Relaxed crystal structures

Pd2SbTe (P-6m2), relaxed in r2SCAN+rVV10:
{"group": "P-6m2", "cell": {"a": 4.141, "c": 5.665}, "sites": [["Pd", "2g", 0, 0, 0.2443], ["Sb", "1c", "1/3", "2/3", 0], ["Te", "1f", "2/3", "1/3", 0.5]]}

Ni2Sb3Te (Pm), relaxed in r2SCAN+rVV10:
{"group": "Pm", "cell": {"a": 5.246, "b": 3.894, "c": 6.268, "beta": 90.06}, "sites": [["Ni", "1a", 0, 0, 0], ["Ni", "1b", 0.5, 0.5, 0.4994], ["Sb", "1a", 0.221, 0, 0.6373], ["Sb", "1a", 0.7802, 0, 0.3641], ["Sb", "1b", 0.727, 0.5, 0.8556], ["Te", "1b", 0.2821, 0.5, 0.1377]]}

Ni3Sb2Te2 (Cm), relaxed in r2SCAN+rVV10:
{"group": "Cm", "cell": {"a": 12.256, "b": 3.934, "c": 6.707, "beta": 122.19}, "sites": [["Ni", "2a", 0, 0, 0], ["Ni", "2a", 0.251, 0, 0.2608], ["Ni", "2a", 0.5095, 0, 0.5256], ["Sb", "2a", 0.13, 0, 0.7991], ["Sb", "2a", 0.6233, 0, 0.295], ["Te", "2a", 0.3822, 0, 0.7306], ["Te", "2a", 0.8831, 0, 0.2283]]}
